Relaxed structures: P42/mnm TaO2(100) on P-62m CaP(10-10)

6 cells of TaO2(100) on 2 of CaP(10-10), with [001] along [0001]; the film is strained by +2.8% and −0.1% in the plane and −2.1% along its normal. The learned potential PET-MAD placed the film on the substrate, for up to three pairs of terminations. DFT then relaxed up to 6 Å on each side of the interface, with the rest of the substrate held and the rest of the film rigid, and the same atoms of each slab alone.

The interface (48 Ca, 60 O, 48 P and 30 Ta atoms), relaxed in r2SCAN+rVV10:
186
Lattice="5.7042 0 0 0 15.2519 0 0 0 50.4" pbc="T T F"
Ca 2.852 5.466 6.529
Ca 2.852 13.092 6.529
P 1.105 7.566 6.564
P 4.591 7.575 6.562
P 1.105 15.192 6.564
P 4.591 15.201 6.562
Ca 0.001 2.434 6.805
Ca 0.001 10.06 6.805
P 1.726 3.79 8.65
P 3.979 3.786 8.646
P 1.726 11.416 8.65
P 3.979 11.412 8.646
Ca 2.852 1.046 8.697
Ca 2.852 8.672 8.697
Ca 5.702 6.144 8.766
Ca 5.702 13.77 8.766
Ca 0 2.622 10.76
Ca 0 10.248 10.76
P 1.147 0 10.91
P 4.557 0 10.91
P 1.147 7.626 10.91
P 4.557 7.626 10.91
Ca 2.852 5.176 11.069
Ca 2.852 12.802 11.069
Ca 2.852 1.363 12.952
Ca 2.852 8.989 12.952
P 1.147 3.813 13.111
P 4.557 3.813 13.111
P 1.147 11.439 13.111
P 4.557 11.439 13.111
Ca 0 6.451 13.278
Ca 0 14.077 13.278
P 1.734 0 15.313
P 3.97 0 15.313
Ca 0 2.349 15.313
Ca 2.852 4.9 15.313
P 1.734 7.626 15.313
P 3.97 7.626 15.313
Ca 0 9.975 15.313
Ca 2.852 12.526 15.313
Ca 0 6.451 17.347
Ca 0 14.077 17.347
P 1.147 3.813 17.514
P 4.557 3.813 17.514
P 1.147 11.439 17.514
P 4.557 11.439 17.514
Ca 2.852 1.363 17.673
Ca 2.852 8.989 17.673
Ca 2.852 5.176 19.556
Ca 2.852 12.802 19.556
P 1.147 0 19.715
P 4.557 0 19.715
P 1.147 7.626 19.715
P 4.557 7.626 19.715
Ca 0 2.638 19.882
Ca 0 10.264 19.882
Ca 2.852 1.087 21.917
P 1.734 3.813 21.917
P 3.97 3.813 21.917
Ca 0 6.162 21.917
Ca 2.852 8.713 21.917
P 1.734 11.439 21.917
P 3.97 11.439 21.917
Ca 0 13.788 21.917
Ca 0 2.638 23.951
Ca 0 10.264 23.951
P 1.147 0 24.118
P 4.557 0 24.118
P 1.147 7.626 24.118
P 4.557 7.626 24.118
Ca 2.852 5.176 24.278
Ca 2.852 12.802 24.278
Ca 2.807 8.99 26.117
Ca 2.869 1.381 26.161
P 4.568 11.43 26.299
P 1.118 3.78 26.377
P 4.523 3.778 26.399
P 1.135 11.428 26.438
Ca 0.065 14.097 26.42
Ca 5.634 6.407 26.462
P 3.852 7.633 28.392
P 1.592 7.667 28.384
Ca 2.996 12.583 28.354
P 1.85 15.232 28.449
P 4.101 15.191 28.42
Ca 2.72 4.943 28.623
Ca 5.525 9.993 28.641
Ca 5.677 2.309 28.695
Ca 0.291 13.544 30.142
Ca 5.636 6.735 30.629
Ca 2.636 9.05 30.571
P 0.67 4.084 30.738
P 4.044 11.384 30.832
Ca 3.248 0.285 31.135
P 4.144 4.297 31.058
P 0.364 10.88 31.681
O 1.988 13.663 31.72
O 4.389 8.23 31.841
O 4.855 14.014 31.899
O 1.636 7.653 32.05
O 4.758 1.627 32.23
O 1.953 1.766 32.182
Ta 0.426 2.86 32.878
Ta 3.44 12.88 33.062
Ta 0.536 13.2 33.145
Ta 3.347 2.776 33.151
Ta 0.241 8.602 33.247
Ta 3.232 7.697 33.326
O 1.907 3.932 33.962
O 4.81 3.818 34.156
O 2.02 8.962 34.173
O 2.095 14.087 34.177
O 3.385 6.114 34.291
O 3.321 11.403 34.289
O 4.67 13.991 34.313
O 0.55 1.427 34.426
O 0.463 6.606 34.412
O 4.405 8.837 34.434
O 3.407 1.367 34.528
O 0.523 11.819 34.518
Ta 1.807 5.366 35.447
Ta 1.863 0.3 35.496
Ta 4.912 0.292 35.492
Ta 4.92 5.367 35.47
Ta 1.763 10.479 35.472
Ta 4.868 10.487 35.467
O 3.329 4.312 36.51
O 0.539 4.303 36.6
O 0.469 9.396 36.629
O 3.363 14.531 36.617
O 3.284 9.476 36.654
O 0.556 14.54 36.691
O 4.729 6.818 36.837
O 1.974 6.864 36.772
O 1.948 11.956 36.841
O 4.762 11.969 36.839
O 4.752 1.743 36.887
O 1.959 1.775 36.859
Ta 0.499 2.845 37.894
Ta 3.351 2.845 37.894
Ta 0.499 7.929 37.894
Ta 3.351 7.929 37.894
Ta 0.499 13.013 37.894
Ta 3.351 13.013 37.894
O 1.922 3.901 38.999
O 4.774 3.901 38.999
O 1.922 8.985 38.999
O 4.774 8.985 38.999
O 1.922 14.069 38.999
O 4.774 14.069 38.999
O 0.5 1.41 39.301
O 3.352 1.41 39.301
O 0.5 6.494 39.301
O 3.352 6.494 39.301
O 0.5 11.578 39.301
O 3.352 11.578 39.301
Ta 1.927 0.283 40.307
Ta 4.779 0.283 40.307
Ta 1.927 5.367 40.307
Ta 4.779 5.367 40.307
Ta 1.927 10.451 40.307
Ta 4.779 10.451 40.307
O 0.497 4.305 41.448
O 3.349 4.305 41.448
O 0.497 9.389 41.448
O 3.349 9.389 41.448
O 0.497 14.473 41.448
O 3.349 14.473 41.448
O 1.92 1.63 41.853
O 4.772 1.63 41.853
O 1.92 6.714 41.853
O 4.772 6.714 41.853
O 1.92 11.798 41.853
O 4.772 11.798 41.853
Ta 0.497 2.84 42.667
Ta 3.349 2.84 42.667
Ta 0.497 7.924 42.667
Ta 3.349 7.924 42.667
Ta 0.497 13.008 42.667
Ta 3.349 13.008 42.667
O 1.922 3.156 43.941
O 4.774 3.156 43.941
O 1.922 8.24 43.941
O 4.774 8.24 43.941
O 1.922 13.324 43.941
O 4.774 13.324 43.941

The strained slab of P42/mnm TaO2(100) alone (60 O and 30 Ta atoms), relaxed in r2SCAN+rVV10:
90
Lattice="5.7042 0 0 0 15.2519 0 0 0 25.6" pbc="T T F"
O 1.857 2.718 6.713
O 4.669 7.817 6.71
O 4.659 12.889 6.713
O 4.718 2.272 6.998
O 1.808 7.347 7.002
O 1.798 12.439 6.998
Ta 3.204 2.783 8.092
Ta 0.481 2.906 8.056
Ta 3.321 7.867 8.09
Ta 0.341 7.99 8.056
Ta 3.311 12.951 8.092
Ta 0.33 13.075 8.057
O 4.652 4.058 8.789
O 1.875 9.143 8.789
O 1.865 14.227 8.79
O 1.937 4.103 8.912
O 4.59 9.182 8.917
O 4.577 14.269 8.915
O 0.422 1.448 9.277
O 3.238 1.361 9.346
O 3.283 6.444 9.345
O 0.394 6.53 9.277
O 3.276 11.528 9.346
O 0.391 11.615 9.276
Ta 1.733 0.283 10.416
Ta 4.798 0.315 10.435
Ta 1.721 5.399 10.435
Ta 4.785 5.367 10.416
Ta 1.734 10.462 10.405
Ta 4.798 10.472 10.447
O 3.263 4.28 11.407
O 3.258 9.364 11.408
O 3.255 14.448 11.408
O 0.4 4.202 11.46
O 0.44 9.288 11.463
O 0.413 14.371 11.462
O 1.875 1.712 11.763
O 4.634 1.74 11.765
O 1.885 6.822 11.766
O 4.644 6.798 11.761
O 1.883 11.883 11.756
O 4.641 11.903 11.773
Ta 0.408 2.819 12.833
Ta 3.26 2.819 12.833
Ta 0.408 7.903 12.833
Ta 3.26 7.903 12.833
Ta 0.408 12.987 12.833
Ta 3.26 12.987 12.833
O 1.831 3.876 13.939
O 4.683 3.876 13.939
O 1.831 8.96 13.939
O 4.683 8.96 13.939
O 1.831 14.044 13.939
O 4.683 14.044 13.939
O 0.409 1.384 14.24
O 3.261 1.384 14.24
O 0.409 6.468 14.24
O 3.261 6.468 14.24
O 0.409 11.552 14.24
O 3.261 11.552 14.24
Ta 1.835 0.257 15.246
Ta 4.688 0.257 15.246
Ta 1.835 5.341 15.246
Ta 4.688 5.341 15.246
Ta 1.835 10.425 15.246
Ta 4.688 10.425 15.246
O 0.406 4.279 16.387
O 3.258 4.279 16.387
O 0.406 9.363 16.387
O 3.258 9.363 16.387
O 0.406 14.447 16.387
O 3.258 14.447 16.387
O 1.829 1.605 16.792
O 4.681 1.605 16.792
O 1.829 6.689 16.792
O 4.681 6.689 16.792
O 1.829 11.773 16.792
O 4.681 11.773 16.792
Ta 0.406 2.815 17.607
Ta 3.258 2.815 17.607
Ta 0.406 7.899 17.607
Ta 3.258 7.899 17.607
Ta 0.406 12.983 17.607
Ta 3.258 12.983 17.607
O 1.831 3.131 18.88
O 4.683 3.131 18.88
O 1.831 8.215 18.88
O 4.683 8.215 18.88
O 1.831 13.299 18.88
O 4.683 13.299 18.88
